Relaxed structures: Pnma Na2S5(001) on I4/mcm Ba3SiO5(001)

1 cell of Na2S5(001) on 2 of Ba3SiO5(001), with [100] along [100]; the film is strained by +0.8% and −4.2% in the plane and +1.7% along its normal. The learned potential PET-MAD placed the film on the substrate, for up to three pairs of terminations. DFT then relaxed up to 6 Å on each side of the interface, with the rest of the substrate held and the rest of the film rigid, and the same atoms of each slab alone.

The interface (48 Ba, 28 Na, 80 O, 70 S and 16 Si atoms), relaxed in r2SCAN+rVV10:
242
Lattice="7.2517 0 0 0 14.5035 0 0 0 57.6" pbc="T T F"
Ba 6.087 1.927 7.016
Ba 1.157 5.317 7.012
O 7.238 7.24 6.953
Ba 6.087 9.179 7.016
Ba 1.157 12.569 7.012
O 7.238 14.491 6.953
O 0.989 2.771 8.629
O 6.267 4.454 8.612
O 0.989 10.022 8.629
O 6.267 11.706 8.612
O 4.512 1.065 8.72
O 2.743 6.19 8.707
O 4.512 8.317 8.72
O 2.743 13.441 8.707
Si 0.001 3.621 9.614
Si 3.626 7.249 9.591
Si 0.001 10.873 9.614
Si 3.626 14.501 9.591
Ba 0.002 0.002 9.737
Ba 3.626 3.628 9.686
Ba 0.002 7.253 9.737
Ba 3.626 10.88 9.686
O 2.65 0.859 10.624
O 6.375 2.658 10.624
O 0.876 4.599 10.612
O 4.601 6.378 10.618
O 2.65 8.111 10.624
O 6.375 9.91 10.624
O 0.876 11.85 10.612
O 4.601 13.63 10.618
O 0 0 12.426
Ba 4.944 1.318 12.426
Ba 1.318 2.308 12.426
O 3.626 3.626 12.426
Ba 5.934 4.944 12.426
Ba 2.308 5.934 12.426
O 0 7.252 12.426
Ba 4.944 8.57 12.426
Ba 1.318 9.559 12.426
O 3.626 10.878 12.426
Ba 5.934 12.196 12.426
Ba 2.308 13.185 12.426
O 2.697 0.929 14.253
O 6.323 2.697 14.253
O 0.929 4.555 14.253
O 4.555 6.323 14.253
O 2.697 8.181 14.253
O 6.323 9.949 14.253
O 0.929 11.806 14.253
O 4.555 13.575 14.253
Ba 0 0 15.236
Si 3.626 0 15.236
Si 0 3.626 15.236
Ba 3.626 3.626 15.236
Ba 0 7.252 15.236
Si 3.626 7.252 15.236
Si 0 10.878 15.236
Ba 3.626 10.878 15.236
O 4.555 0.929 16.22
O 0.929 2.697 16.22
O 6.323 4.555 16.22
O 2.697 6.323 16.22
O 4.555 8.181 16.22
O 0.929 9.949 16.22
O 6.323 11.806 16.22
O 2.697 13.575 16.22
O 0 0 18.047
Ba 2.308 1.318 18.047
Ba 5.934 2.308 18.047
O 3.626 3.626 18.047
Ba 1.318 4.944 18.047
Ba 4.944 5.934 18.047
O 0 7.252 18.047
Ba 2.308 8.57 18.047
Ba 5.934 9.559 18.047
O 3.626 10.878 18.047
Ba 1.318 12.196 18.047
Ba 4.944 13.185 18.047
O 4.555 0.929 19.873
O 0.929 2.697 19.873
O 6.323 4.555 19.873
O 2.697 6.323 19.873
O 4.555 8.181 19.873
O 0.929 9.949 19.873
O 6.323 11.806 19.873
O 2.697 13.575 19.873
Ba 0 0 20.857
Si 3.626 0 20.857
Si 0 3.626 20.857
Ba 3.626 3.626 20.857
Ba 0 7.252 20.857
Si 3.626 7.252 20.857
Si 0 10.878 20.857
Ba 3.626 10.878 20.857
O 2.697 0.929 21.841
O 6.323 2.697 21.841
O 0.929 4.555 21.841
O 4.555 6.323 21.841
O 2.697 8.181 21.841
O 6.323 9.949 21.841
O 0.929 11.806 21.841
O 4.555 13.575 21.841
O 3.631 3.646 23.646
Ba 4.911 1.341 23.699
Ba 1.298 2.351 23.659
Ba 5.952 4.931 23.703
Ba 2.358 5.934 23.695
O 0.054 7.228 23.749
Ba 4.964 8.549 23.663
Ba 1.32 9.551 23.665
O 3.626 10.895 23.652
Ba 5.919 12.193 23.704
Ba 2.292 13.196 23.654
O 7.21 14.488 23.77
O 2.631 0.912 25.335
O 6.348 2.73 25.434
O 6.313 9.973 25.353
O 0.979 4.539 25.502
O 4.571 6.343 25.518
O 1.02 11.691 25.52
O 2.898 8.344 25.56
O 4.395 13.513 25.624
Ba 3.565 10.886 26.323
Ba 7.249 0.081 26.403
Ba 0.102 7.129 26.445
Si 7.234 10.804 26.442
Si 3.479 0.092 26.468
Si 0.022 3.607 26.49
Ba 3.611 3.68 26.498
Si 3.74 7.322 26.546
O 0.964 2.57 27.328
O 6.239 11.765 27.303
O 4.422 1.084 27.353
O 6.316 4.598 27.363
O 0.754 9.721 27.398
O 2.719 6.495 27.508
O 2.482 13.859 27.539
O 4.76 8.12 27.571
Na 5.867 9.794 28.759
Ba 4.76 12.954 28.889
Ba 2.35 1.691 29.19
Ba 4.97 5.631 29.171
Ba 2.387 8.878 29.152
O 3.483 3.745 29.352
O 3.822 10.825 29.388
S 5.928 1.667 29.864
S 0.774 6.361 30.344
S 0.371 11.093 30.632
S 6.737 14.477 30.827
S 6.465 3.271 31.02
Na 2.683 4.521 31.331
Na 3.063 11.576 31.425
S 6.811 6.805 31.943
S 6.47 10.233 32.085
S 5.247 13.719 32.082
S 5.127 3.39 32.583
S 3.813 8.369 32.721
S 0.172 8.569 32.877
Na 3.519 1.177 32.971
Na 6.995 1.181 33.377
S 1.659 13.493 33.404
S 1.501 3.255 33.477
S 3.086 6.651 33.596
S 3.026 10.01 33.754
Na 6.568 12.054 34.29
Na 6.592 4.922 34.352
S 2.703 2.86 35.116
S 2.737 13.955 35.109
S 4.287 6.277 35.245
S 4.343 10.553 35.255
Na 6.168 8.413 35.485
S 5.505 1.156 35.785
S 1.891 1.149 35.975
Na 2.54 8.406 36.162
S 0.729 6.261 36.382
S 0.725 10.551 36.388
S 6.287 2.873 36.668
S 6.268 13.932 36.667
Na 2.9 4.781 37.335
Na 2.902 12.032 37.335
S 6.776 6.684 37.998
S 6.774 10.125 38.003
S 5.078 3.301 38.278
S 5.069 13.517 38.289
Na 3.259 1.157 38.509
S 3.907 8.403 38.693
S 0.284 8.404 38.892
Na 6.884 1.157 39.08
S 1.452 3.297 39.31
S 1.441 13.518 39.297
S 3.145 6.684 39.587
S 3.156 10.128 39.586
Na 6.526 4.784 40.251
Na 6.524 12.027 40.252
S 2.654 2.873 40.926
S 2.647 13.931 40.914
S 4.352 6.268 41.202
S 4.355 10.539 41.208
Na 6.17 8.404 41.427
S 5.518 1.154 41.614
S 1.891 1.149 41.811
Na 2.54 8.406 41.998
S 0.729 6.261 42.219
S 0.725 10.551 42.225
S 6.287 2.873 42.505
S 6.268 13.932 42.504
Na 2.9 4.781 43.172
Na 2.902 12.032 43.172
S 6.776 6.684 43.835
S 6.774 10.125 43.84
S 5.078 3.301 44.115
S 5.069 13.517 44.126
Na 3.259 1.157 44.345
S 3.907 8.403 44.53
S 0.284 8.404 44.729
Na 6.851 1.155 44.937
S 1.446 3.268 45.134
S 1.437 13.537 45.125
S 3.154 6.71 45.447
S 3.163 10.099 45.452
Na 6.558 4.77 46.112
Na 6.554 12.041 46.115
S 2.653 2.818 46.739
S 2.651 13.986 46.73
S 4.417 6.311 47.03
S 4.425 10.49 47.038
Na 6.277 8.399 47.392
S 5.473 1.158 47.516
S 1.892 1.146 47.691
Na 2.588 8.402 47.868
S 0.76 6.271 48.092
S 0.761 10.532 48.083
S 6.263 2.883 48.409
S 6.237 13.928 48.415
Na 2.935 4.75 48.765
Na 2.935 12.048 48.763
S 7.073 6.726 49.888
S 7.096 10.118 49.898
S 5.085 3.519 49.969
S 5.053 13.31 49.978
Na 6.019 1.158 50.721
S 0.738 8.413 50.651

The strained slab of Pnma Na2S5(001) alone (28 Na and 70 S atoms), relaxed in r2SCAN+rVV10:
98
Lattice="7.2517 0 0 0 14.5035 0 0 0 34.56" pbc="T T F"
Na 7.035 8.411 6.753
S 5.141 1.154 6.856
S 0.708 6.045 7.546
S 0.72 10.775 7.542
S 6.031 2.844 7.635
S 6.034 13.974 7.649
Na 2.857 4.827 8.76
Na 2.86 12.003 8.759
S 6.767 6.701 9.092
S 6.775 10.128 9.088
S 5.035 3.282 9.413
S 5.032 13.547 9.426
Na 3.2 1.164 9.625
S 3.905 8.417 9.851
S 0.319 8.414 9.993
Na 6.774 1.163 10.154
S 1.37 3.26 10.496
S 1.369 13.569 10.492
S 3.116 6.758 10.801
S 3.116 10.075 10.802
Na 6.485 4.803 11.398
Na 6.487 12.022 11.398
S 2.645 2.84 12.071
S 2.644 13.985 12.069
S 4.347 6.288 12.394
S 4.346 10.542 12.396
Na 6.185 8.415 12.561
S 5.506 1.164 12.793
S 1.878 1.16 13.001
Na 2.526 8.417 13.188
S 0.715 6.271 13.408
S 0.712 10.562 13.415
S 6.274 2.883 13.694
S 6.255 13.942 13.693
Na 2.887 4.791 14.361
Na 2.889 12.042 14.362
S 6.763 6.694 15.024
S 6.76 10.135 15.03
S 5.064 3.311 15.305
S 5.056 13.527 15.316
Na 3.246 1.168 15.535
S 3.894 8.414 15.72
S 0.27 8.415 15.919
Na 6.87 1.167 16.106
S 1.439 3.308 16.336
S 1.427 13.528 16.324
S 3.131 6.695 16.613
S 3.142 10.138 16.612
Na 6.513 4.794 17.278
Na 6.511 12.037 17.279
S 2.634 13.942 17.941
S 2.64 2.884 17.953
S 4.339 6.278 18.229
S 4.342 10.549 18.234
Na 6.156 8.414 18.453
S 5.505 1.165 18.64
S 1.878 1.16 18.838
Na 2.526 8.417 19.025
S 0.715 6.271 19.245
S 0.712 10.562 19.252
S 6.274 2.883 19.531
S 6.255 13.942 19.53
Na 2.887 4.791 20.198
Na 2.889 12.042 20.198
S 6.763 6.694 20.861
S 6.76 10.135 20.866
S 5.064 3.311 21.142
S 5.056 13.527 21.152
Na 3.246 1.168 21.372
S 3.894 8.414 21.556
S 0.27 8.415 21.756
Na 6.838 1.165 21.963
S 1.433 3.279 22.16
S 1.424 13.547 22.151
S 3.14 6.72 22.474
S 3.15 10.109 22.478
Na 6.545 4.78 23.138
Na 6.541 12.052 23.141
S 2.64 2.828 23.766
S 2.638 13.997 23.757
S 4.403 6.322 24.057
S 4.411 10.501 24.064
Na 6.264 8.41 24.419
S 5.46 1.169 24.543
S 1.879 1.157 24.717
Na 2.575 8.412 24.895
S 0.747 6.282 25.119
S 0.748 10.542 25.11
S 6.249 2.893 25.436
S 6.223 13.939 25.441
Na 2.922 4.761 25.791
Na 2.922 12.059 25.79
S 7.06 6.736 26.915
S 7.082 10.129 26.924
S 5.071 3.529 26.996
S 5.04 13.321 27.004
Na 6.006 1.168 27.747
S 0.725 8.423 27.678

The interface (48 Ba, 28 Na, 80 O, 70 S and 16 Si atoms), relaxed in r2SCAN+rVV10:
242
Lattice="7.2517 0 0 0 14.5035 0 0 0 57.6" pbc="T T F"
O 7.238 7.24 7
O 7.238 14.491 7
Ba 6.087 1.927 7.064
Ba 1.157 5.317 7.06
Ba 6.087 9.179 7.064
Ba 1.157 12.569 7.06
O 0.989 2.771 8.676
O 6.267 4.454 8.66
O 0.989 10.022 8.676
O 6.267 11.706 8.66
O 4.512 1.065 8.768
O 2.743 6.19 8.754
O 4.512 8.317 8.768
O 2.743 13.441 8.754
Si 3.626 7.249 9.639
Si 3.626 14.501 9.639
Si 0.001 3.621 9.661
Ba 3.626 3.628 9.733
Si 0.001 10.873 9.661
Ba 3.626 10.88 9.733
Ba 0.002 0.002 9.784
Ba 0.002 7.253 9.784
O 2.65 0.859 10.671
O 6.375 2.658 10.672
O 0.876 4.599 10.66
O 4.601 6.378 10.665
O 2.65 8.111 10.671
O 6.375 9.91 10.672
O 0.876 11.85 10.66
O 4.601 13.63 10.665
O 0 0 12.473
Ba 4.944 1.318 12.473
Ba 1.318 2.308 12.473
O 3.626 3.626 12.473
Ba 5.934 4.944 12.473
Ba 2.308 5.934 12.473
O 0 7.252 12.473
Ba 4.944 8.57 12.473
Ba 1.318 9.559 12.473
O 3.626 10.878 12.473
Ba 5.934 12.196 12.473
Ba 2.308 13.185 12.473
O 2.697 0.929 14.3
O 6.323 2.697 14.3
O 0.929 4.555 14.3
O 4.555 6.323 14.3
O 2.697 8.181 14.3
O 6.323 9.949 14.3
O 0.929 11.806 14.3
O 4.555 13.575 14.3
Ba 0 0 15.284
Si 3.626 0 15.284
Si 0 3.626 15.284
Ba 3.626 3.626 15.284
Ba 0 7.252 15.284
Si 3.626 7.252 15.284
Si 0 10.878 15.284
Ba 3.626 10.878 15.284
O 4.555 0.929 16.267
O 0.929 2.697 16.267
O 6.323 4.555 16.267
O 2.697 6.323 16.267
O 4.555 8.181 16.267
O 0.929 9.949 16.267
O 6.323 11.806 16.267
O 2.697 13.575 16.267
O 0 0 18.094
Ba 2.308 1.318 18.094
Ba 5.934 2.308 18.094
O 3.626 3.626 18.094
Ba 1.318 4.944 18.094
Ba 4.944 5.934 18.094
O 0 7.252 18.094
Ba 2.308 8.57 18.094
Ba 5.934 9.559 18.094
O 3.626 10.878 18.094
Ba 1.318 12.196 18.094
Ba 4.944 13.185 18.094
O 4.555 0.929 19.921
O 0.929 2.697 19.921
O 6.323 4.555 19.921
O 2.697 6.323 19.921
O 4.555 8.181 19.921
O 0.929 9.949 19.921
O 6.323 11.806 19.921
O 2.697 13.575 19.921
Ba 0 0 20.904
Si 3.626 0 20.904
Si 0 3.626 20.904
Ba 3.626 3.626 20.904
Ba 0 7.252 20.904
Si 3.626 7.252 20.904
Si 0 10.878 20.904
Ba 3.626 10.878 20.904
O 2.697 0.929 21.888
O 6.323 2.697 21.888
O 0.929 4.555 21.888
O 4.555 6.323 21.888
O 2.697 8.181 21.888
O 6.323 9.949 21.888
O 0.929 11.806 21.888
O 4.555 13.575 21.888
Ba 4.962 1.299 23.709
Ba 1.319 2.3 23.71
O 3.624 3.647 23.706
Ba 5.921 4.941 23.743
Ba 2.293 5.947 23.694
Ba 4.911 8.592 23.741
Ba 1.296 9.603 23.703
O 3.629 10.9 23.703
Ba 5.951 12.183 23.747
Ba 2.356 13.187 23.739
O 7.213 7.236 23.819
O 0.054 14.48 23.806
O 6.308 2.723 25.404
O 2.631 8.167 25.387
O 6.342 9.981 25.482
O 2.899 1.101 25.614
O 1.015 4.444 25.565
O 0.975 11.79 25.553
O 4.569 13.598 25.57
O 4.412 6.276 25.666
Ba 3.561 3.65 26.364
Ba 0 7.324 26.44
Si 7.23 3.556 26.488
Si 3.482 7.343 26.515
Si 0.017 10.856 26.538
Ba 3.606 10.93 26.534
Ba 0.1 14.381 26.491
Si 3.738 0.075 26.596
O 0.75 2.477 27.448
O 6.238 4.518 27.352
O 4.41 8.337 27.416
O 0.958 9.818 27.376
O 6.313 11.845 27.415
O 4.758 0.867 27.626
O 2.49 6.586 27.576
O 2.714 13.752 27.557
Na 5.864 2.544 28.802
Ba 4.767 5.707 28.937
Ba 2.387 1.637 29.19
Ba 2.346 8.941 29.228
Ba 4.96 12.886 29.205
O 3.822 3.58 29.446
O 3.471 11 29.409
S 5.91 8.95 29.918
S 0.754 13.643 30.399
S 0.36 3.862 30.679
S 6.721 7.256 30.883
S 6.452 10.549 31.08
Na 2.659 11.79 31.368
Na 3.051 4.341 31.466
S 6.788 14.09 31.994
S 6.46 3.014 32.139
S 5.229 6.498 32.137
S 5.108 10.676 32.64
S 3.795 1.151 32.783
S 0.155 1.348 32.932
Na 3.5 8.464 33.017
Na 6.976 8.471 33.425
S 1.643 6.278 33.461
S 1.483 10.545 33.538
S 3.065 13.941 33.663
S 3.007 2.794 33.81
Na 6.55 4.839 34.338
Na 6.573 12.214 34.401
S 2.72 6.739 35.164
S 2.686 10.147 35.173
S 4.326 3.338 35.311
S 4.27 13.565 35.308
Na 6.151 1.198 35.536
S 5.49 8.444 35.84
S 1.875 8.437 36.031
Na 2.523 1.19 36.218
S 0.708 3.335 36.445
S 0.712 13.549 36.438
S 6.251 6.716 36.723
S 6.271 10.16 36.724
Na 2.885 4.816 37.391
Na 2.883 12.068 37.391
S 6.757 2.909 38.059
S 6.759 13.972 38.054
S 5.052 6.301 38.345
S 5.061 10.588 38.335
Na 3.242 8.445 38.565
S 3.891 1.188 38.749
S 0.267 1.188 38.949
Na 6.867 8.444 39.136
S 1.424 6.302 39.353
S 1.435 10.585 39.366
S 3.139 2.912 39.642
S 3.128 13.972 39.643
Na 6.508 4.811 40.309
Na 6.509 12.071 40.308
S 2.63 6.715 40.97
S 2.637 10.161 40.982
S 4.338 3.323 41.264
S 4.336 13.555 41.258
Na 6.153 1.188 41.483
S 5.501 8.442 41.67
S 1.875 8.437 41.867
Na 2.523 1.19 42.055
S 0.708 3.335 42.281
S 0.712 13.549 42.275
S 6.251 6.716 42.56
S 6.271 10.16 42.561
Na 2.885 4.816 43.228
Na 2.883 12.068 43.228
S 6.757 2.909 43.896
S 6.759 13.972 43.891
S 5.052 6.301 44.182
S 5.061 10.588 44.171
Na 3.242 8.445 44.401
S 3.891 1.188 44.586
S 0.267 1.188 44.785
Na 6.812 8.443 45.01
S 1.427 6.331 45.215
S 1.435 10.546 45.223
S 3.137 2.882 45.497
S 3.128 13.998 45.492
Na 6.52 4.848 46.196
Na 6.522 12.029 46.197
S 2.642 6.756 46.819
S 2.644 10.119 46.83
S 4.4 3.276 47.078
S 4.393 13.597 47.071
Na 6.24 1.184 47.42
S 5.511 8.446 47.66
S 1.867 8.434 47.771
Na 2.56 1.185 47.894
S 0.725 3.293 48.106
S 0.721 13.581 48.115
S 6.218 6.693 48.553
S 6.248 10.182 48.561
Na 2.899 4.747 48.828
Na 2.898 12.125 48.826
S 7.075 2.899 49.935
S 7.05 14.014 49.925
Na 3.784 8.451 50
S 4.969 6.07 50.058
S 4.992 10.823 50.051
S 0.719 1.195 50.688

The strained slab of Pnma Na2S5(001) alone (28 Na and 70 S atoms), relaxed in r2SCAN+rVV10:
98
Lattice="7.2517 0 0 0 14.5035 0 0 0 34.56" pbc="T T F"
S 5.09 8.468 6.895
Na 1.961 1.224 7.537
S 0.754 3.612 7.528
S 0.743 13.343 7.535
S 5.991 6.787 7.681
S 5.989 10.157 7.663
Na 2.843 4.904 8.751
Na 2.838 12.054 8.754
S 6.744 2.967 9.019
S 6.739 13.995 9.028
S 5.018 6.379 9.48
S 5.023 10.581 9.462
Na 3.18 8.482 9.653
S 3.879 1.229 9.826
S 0.227 1.23 9.918
Na 6.761 8.48 10.18
S 1.346 6.379 10.516
S 1.347 10.579 10.521
S 3.08 2.899 10.775
S 3.078 14.062 10.776
Na 6.476 4.805 11.375
Na 6.473 12.149 11.374
S 2.622 6.796 12.088
S 2.623 10.157 12.092
S 4.311 3.34 12.371
S 4.312 13.617 12.369
Na 6.18 1.227 12.547
S 5.477 8.48 12.802
S 1.849 8.475 13.01
Na 2.497 1.229 13.198
S 0.682 3.374 13.424
S 0.686 13.587 13.418
S 6.225 6.754 13.703
S 6.245 10.199 13.704
Na 2.859 4.854 14.371
Na 2.857 12.107 14.37
S 6.731 2.947 15.039
S 6.733 14.01 15.034
S 5.026 6.339 15.325
S 5.035 10.627 15.314
Na 3.216 8.483 15.544
S 3.864 1.226 15.729
S 0.241 1.227 15.928
Na 6.841 8.483 16.115
S 1.398 6.341 16.333
S 1.409 10.623 16.345
S 3.113 2.95 16.622
S 3.102 14.011 16.623
Na 6.481 4.849 17.288
Na 6.483 12.11 17.287
S 2.604 6.754 17.95
S 2.611 10.199 17.962
S 4.312 3.361 18.243
S 4.309 13.594 18.238
Na 6.127 1.226 18.462
S 5.475 8.48 18.649
S 1.849 8.475 18.847
Na 2.497 1.229 19.034
S 0.682 3.374 19.261
S 0.686 13.587 19.254
S 6.225 6.754 19.539
S 6.245 10.199 19.54
Na 2.859 4.854 20.207
Na 2.857 12.107 20.207
S 6.731 2.947 20.876
S 6.733 14.01 20.87
S 5.026 6.339 21.161
S 5.035 10.627 21.151
Na 3.216 8.483 21.381
S 3.864 1.226 21.566
S 0.241 1.227 21.765
Na 6.786 8.481 21.989
S 1.4 6.37 22.194
S 1.408 10.585 22.202
S 3.111 2.921 22.476
S 3.102 14.036 22.471
Na 6.494 4.887 23.175
Na 6.496 12.068 23.177
S 2.615 6.794 23.799
S 2.617 10.158 23.809
S 4.374 3.314 24.058
S 4.367 13.636 24.05
Na 6.214 1.223 24.4
S 5.485 8.485 24.639
S 1.841 8.472 24.75
Na 2.534 1.224 24.873
S 0.699 3.332 25.086
S 0.695 13.619 25.095
S 6.191 6.731 25.532
S 6.222 10.221 25.54
Na 2.873 4.786 25.808
Na 2.872 12.163 25.806
S 7.049 2.938 26.915
S 7.023 14.053 26.905
S 4.942 6.108 27.037
Na 3.758 8.49 26.979
S 4.966 10.861 27.03
S 0.692 1.234 27.667

The interface (48 Ba, 28 Na, 80 O, 70 S and 16 Si atoms), relaxed in r2SCAN+rVV10:
242
Lattice="7.2517 0 0 0 14.5035 0 0 0 60.48" pbc="T T F"
Ba 6.087 1.927 7.544
Ba 1.157 5.317 7.54
O 7.238 7.24 7.481
Ba 6.087 9.179 7.544
Ba 1.157 12.569 7.54
O 7.238 14.491 7.481
O 6.267 4.454 9.14
O 6.267 11.706 9.14
O 4.512 1.065 9.248
O 0.989 2.771 9.156
O 2.743 6.19 9.234
O 4.512 8.317 9.248
O 0.989 10.022 9.156
O 2.743 13.441 9.234
Si 0.001 3.621 10.142
Si 3.626 7.249 10.119
Si 0.001 10.873 10.142
Si 3.626 14.501 10.119
Ba 3.626 3.628 10.213
Ba 3.626 10.88 10.213
Ba 0.002 0.002 10.265
Ba 0.002 7.253 10.265
O 0.876 4.599 11.14
O 4.601 6.378 11.146
O 0.876 11.85 11.14
O 4.601 13.63 11.146
O 2.65 0.859 11.152
O 6.375 2.658 11.152
O 2.65 8.111 11.152
O 6.375 9.91 11.152
O 0 0 12.954
Ba 4.944 1.318 12.954
Ba 1.318 2.308 12.954
O 3.626 3.626 12.954
Ba 5.934 4.944 12.954
Ba 2.308 5.934 12.954
O 0 7.252 12.954
Ba 4.944 8.57 12.954
Ba 1.318 9.559 12.954
O 3.626 10.878 12.954
Ba 5.934 12.196 12.954
Ba 2.308 13.185 12.954
O 2.697 0.929 14.78
O 6.323 2.697 14.78
O 0.929 4.555 14.78
O 4.555 6.323 14.78
O 2.697 8.181 14.78
O 6.323 9.949 14.78
O 0.929 11.806 14.78
O 4.555 13.575 14.78
Ba 0 0 15.764
Si 3.626 0 15.764
Si 0 3.626 15.764
Ba 3.626 3.626 15.764
Ba 0 7.252 15.764
Si 3.626 7.252 15.764
Si 0 10.878 15.764
Ba 3.626 10.878 15.764
O 4.555 0.929 16.748
O 0.929 2.697 16.748
O 6.323 4.555 16.748
O 2.697 6.323 16.748
O 4.555 8.181 16.748
O 0.929 9.949 16.748
O 6.323 11.806 16.748
O 2.697 13.575 16.748
O 0 0 18.574
Ba 2.308 1.318 18.574
Ba 5.934 2.308 18.574
O 3.626 3.626 18.574
Ba 1.318 4.944 18.574
Ba 4.944 5.934 18.574
O 0 7.252 18.574
Ba 2.308 8.57 18.574
Ba 5.934 9.559 18.574
O 3.626 10.878 18.574
Ba 1.318 12.196 18.574
Ba 4.944 13.185 18.574
O 4.555 0.929 20.401
O 0.929 2.697 20.401
O 6.323 4.555 20.401
O 2.697 6.323 20.401
O 4.555 8.181 20.401
O 0.929 9.949 20.401
O 6.323 11.806 20.401
O 2.697 13.575 20.401
Ba 0 0 21.385
Si 3.626 0 21.385
Si 0 3.626 21.385
Ba 3.626 3.626 21.385
Ba 0 7.252 21.385
Si 3.626 7.252 21.385
Si 0 10.878 21.385
Ba 3.626 10.878 21.385
O 2.697 0.929 22.369
O 6.323 2.697 22.369
O 0.929 4.555 22.369
O 4.555 6.323 22.369
O 2.697 8.181 22.369
O 6.323 9.949 22.369
O 0.929 11.806 22.369
O 4.555 13.575 22.369
O 3.642 3.597 24.115
O 3.643 10.891 24.143
O 0.01 0.026 24.218
Ba 4.935 1.299 24.164
Ba 1.322 2.324 24.199
Ba 4.922 8.578 24.193
Ba 1.31 9.562 24.234
Ba 5.97 12.193 24.183
Ba 2.331 13.215 24.153
Ba 5.91 4.928 24.254
Ba 2.259 5.901 24.252
O 7.197 7.244 24.379
O 0.965 11.83 25.869
O 4.534 13.594 25.928
O 6.279 2.677 26.015
O 2.875 8.313 25.982
O 1.051 4.315 26.06
O 4.252 6.105 26.098
O 6.316 10.037 26.095
O 2.704 0.918 26.171
Ba 3.629 10.988 26.818
Ba 0.023 0.042 26.88
Ba 3.751 3.499 26.916
Si 3.468 7.201 27.034
Si 0.066 11.014 26.997
Si 7.237 3.536 27.056
Ba 7.035 7.418 27.079
Si 3.681 14.432 27.056
O 1.103 10.076 27.847
O 6.428 12.12 27.807
O 6.38 4.649 27.897
O 2.245 6.631 27.968
O 4.656 0.776 28.072
O 0.794 2.524 28.064
O 4.517 7.831 28.117
O 2.859 13.426 28.052
Na 1.343 4.834 29.056
O 4.465 10.503 29.449
O 3.293 3.749 29.502
Ba 2.396 8.845 29.57
Ba 2.522 1.609 29.692
S 5.742 9.558 29.735
Ba 5.027 13.011 29.705
Ba 4.809 5.618 29.843
S 7.149 10.81 30.595
S 0.38 6.819 30.678
S 5.286 1.868 31.996
S 6.293 7.008 32.278
S 6.265 11.497 32.349
Na 4.712 9.242 32.369
S 4.504 3.609 32.819
S 2.697 7.042 32.76
Na 0.784 9.107 32.815
S 4.436 0.21 32.908
S 2.653 11.248 32.858
Na 0.566 5.537 33.882
Na 0.616 12.714 34.066
S 3.876 7.446 34.448
S 5.511 3.947 34.596
S 3.759 10.826 34.554
S 5.494 14.281 34.631
Na 0.078 1.89 35.041
S 6.671 9.146 35.235
S 3.009 9.084 35.404
Na 3.788 1.917 35.506
S 1.927 4.019 35.835
S 1.953 14.319 35.841
S 0.204 7.453 36.127
S 0.255 10.8 36.17
Na 4.067 5.53 36.775
Na 4.065 12.783 36.775
S 0.689 0.183 37.438
S 0.687 3.623 37.443
S 6.234 7.015 37.729
S 6.242 11.303 37.718
Na 4.424 9.159 37.949
S 5.072 1.902 38.133
S 1.449 1.903 38.332
Na 0.797 9.159 38.52
S 2.606 7.017 38.737
S 2.617 11.3 38.749
S 4.31 0.183 39.027
S 4.321 3.626 39.026
Na 0.437 5.525 39.692
Na 0.439 12.786 39.691
S 3.812 7.43 40.354
S 3.819 10.875 40.366
S 5.52 4.037 40.648
S 5.517 14.27 40.642
Na 0.083 1.902 40.867
S 6.683 9.156 41.053
S 3.056 9.151 41.251
Na 3.705 1.905 41.438
S 1.89 4.05 41.665
S 1.893 14.263 41.659
S 0.181 7.43 41.943
S 0.201 10.875 41.945
Na 4.067 5.53 42.612
Na 4.065 12.783 42.611
S 0.689 0.183 43.275
S 0.687 3.623 43.28
S 6.234 7.015 43.566
S 6.242 11.303 43.555
Na 4.424 9.159 43.785
S 5.072 1.902 43.97
S 1.449 1.903 44.169
Na 0.797 9.159 44.356
S 2.606 7.017 44.574
S 2.617 11.3 44.586
S 4.31 0.183 44.864
S 4.321 3.626 44.862
Na 0.437 5.525 45.529
Na 0.439 12.786 45.528
S 3.839 7.438 46.172
S 3.852 10.833 46.168
S 5.5 4.039 46.503
S 5.5 14.287 46.504
Na 0.092 1.946 46.721
S 6.71 9.17 46.831
S 3.087 9.13 47.095
Na 3.689 1.917 47.243
S 1.874 4.031 47.543
S 0.233 7.438 47.692
S 1.839 14.303 47.652
S 0.23 10.842 47.784
Na 4.017 12.665 48.332
Na 4.018 5.579 48.464
S 0.613 0.403 49.203
S 0.764 3.736 49.262
S 6.323 6.956 49.3
S 6.225 11.222 49.387
Na 4.457 9.017 49.657
S 1.479 2.045 50.162
Na 0.864 8.928 50.213
S 2.707 11.145 50.342
S 2.756 6.947 50.599
Na 0.658 12.701 50.877
S 3.966 7.55 52.144
S 3.8 10.933 52.096
S 3.14 9.211 53.039
